Relaxed crystal structures

LiAlTi2O6 (R3), relaxed in r2SCAN:
{"group": "R3", "cell": {"a": 4.947, "c": 13.586}, "sites": [["Al", "3a", 0, 0, 0.292], ["Li", "3a", 0, 0, 0.7752], ["Ti", "3a", 0, 0, 0.9944], ["Ti", "3a", 0, 0, 0.4986], ["O", "9b", 0.0543, 0.3591, 0.0536], ["O", "9b", 0.6611, 0.9958, 0.5607]]}

MgTiO3 (P21/c), relaxed in r2SCAN:
{"group": "P2_1/n", "cell": {"a": 5.05, "b": 5.247, "c": 7.495, "beta": 90.17}, "sites": [["Mg", "4e", 0.7531, 0.4668, 0.8851], ["Ti", "4e", 0.7546, 0.0176, 0.1132], ["O", "4e", 0.5914, 0.0999, 0.8557], ["O", "4e", 0.6225, 0.3922, 0.166], ["O", "4e", 0.051, 0.235, 0.0074]]}

MgTiO3 (Ibca), relaxed in r2SCAN:
{"group": "Ibca", "cell": {"a": 9.348, "b": 9.32, "c": 9.472}, "sites": [["Mg", "8b", 0.25, 0.25, 0.25], ["Mg", "8c", 0.4701, 0, 0.25], ["Ti", "8d", 0.25, 0.4639, 0], ["Ti", "8e", 0, 0.25, 0.4694], ["O", "16f", 0.3953, 0.1598, 0.3852], ["O", "16f", 0.3747, 0.396, 0.144], ["O", "16f", 0.1487, 0.3819, 0.403]]}
